Relaxed structures: R-3m Bi(0001) on Pm-3m LuMg(111)

4 cells of Bi(0001) on 3 of LuMg(111), with [11-20] along [1-21]; the film is strained by +0.4% and +0.4% in the plane and −0.4% along its normal. The learned potential PET-MAD placed the film on the substrate, for up to three pairs of terminations. DFT then relaxed up to 6 Å on each side of the interface, with the rest of the substrate held and the rest of the film rigid, and the same atoms of each slab alone.

The strained slab of R-3m Bi(0001) alone (Bi24), relaxed in r2SCAN+rVV10:
24
Lattice="0 9.0868 0 -7.8694 -4.5434 0 0 0 23.04" pbc="T T F"
Bi -5.327 -2.868 6.605
Bi -1.393 -0.597 6.604
Bi -5.327 1.675 6.604
Bi -1.393 3.947 6.605
Bi -4.012 -0.591 8.221
Bi -0.078 1.681 8.221
Bi -4.012 3.953 8.221
Bi -0.077 6.225 8.221
Bi -6.627 -0.574 10.701
Bi -2.693 1.698 10.701
Bi -6.627 3.97 10.701
Bi -2.693 6.241 10.701
Bi -5.311 -2.839 12.3
Bi -1.377 -0.567 12.3
Bi -5.311 1.705 12.3
Bi -1.377 3.976 12.3
Bi -3.996 -0.552 14.836
Bi -0.061 1.719 14.836
Bi -3.996 3.991 14.836
Bi -0.061 6.263 14.836
Bi -6.618 -0.557 16.427
Bi -2.683 1.715 16.427
Bi -6.618 3.987 16.427
Bi -2.683 6.258 16.427

The interface (Bi24Lu18Mg18), relaxed in r2SCAN+rVV10:
60
Lattice="0 9.0868 0 -7.8694 -4.5434 0 0 0 36" pbc="T T F"
Lu -7.869 -4.541 6.561
Lu -5.245 0.002 6.561
Lu -2.622 4.545 6.561
Mg -7.868 -1.514 7.583
Mg -2.622 -1.514 7.583
Mg -5.245 3.03 7.583
Lu -5.243 -3.027 8.525
Lu -7.866 1.516 8.525
Lu -2.619 1.516 8.525
Mg -5.243 0 9.663
Mg -7.866 4.543 9.663
Mg -2.62 4.543 9.663
Lu -2.625 -1.514 10.749
Lu -5.248 3.029 10.749
Lu -0.002 3.029 10.749
Mg -5.246 -3.029 11.772
Mg -2.623 1.514 11.772
Mg 0 6.058 11.772
Lu -5.246 0 12.843
Lu 0 0 12.843
Lu -2.623 4.543 12.843
Mg -5.231 3.009 13.866
Mg -7.857 -1.506 14.018
Mg -2.654 7.541 14.054
Lu -7.853 1.516 14.963
Lu -2.615 1.49 14.982
Lu -5.296 6.003 15.09
Mg -5.259 -0.026 15.782
Mg -2.611 4.517 15.96
Mg -0.044 8.995 16.09
Lu -5.208 2.956 16.938
Lu -0.045 2.947 17.278
Lu -2.746 7.481 17.329
Mg -7.702 1.71 18.316
Mg -2.841 1.638 18.397
Bi -5.341 -0.371 18.571
Mg -5.414 5.643 18.559
Bi -2.294 4.711 18.931
Bi -0.53 0.03 19.119
Bi -5.123 2.876 20.206
Bi -7.479 -1.464 20.861
Bi -4.433 -2.174 21.183
Bi -7.74 1.558 21.33
Bi -3.052 0.712 21.424
Bi -5.713 0.641 23.794
Bi -1.792 2.867 23.763
Bi -5.73 5.151 23.785
Bi -1.818 7.442 23.814
Bi -4.421 -1.64 25.42
Bi -0.486 0.632 25.42
Bi -4.421 2.904 25.42
Bi -0.486 5.175 25.42
Bi -7.039 -1.625 27.956
Bi -3.105 0.646 27.956
Bi -7.039 2.918 27.956
Bi -3.105 5.19 27.956
Bi -5.727 0.642 29.547
Bi -1.792 2.914 29.547
Bi -5.727 5.186 29.547
Bi -1.792 7.457 29.547
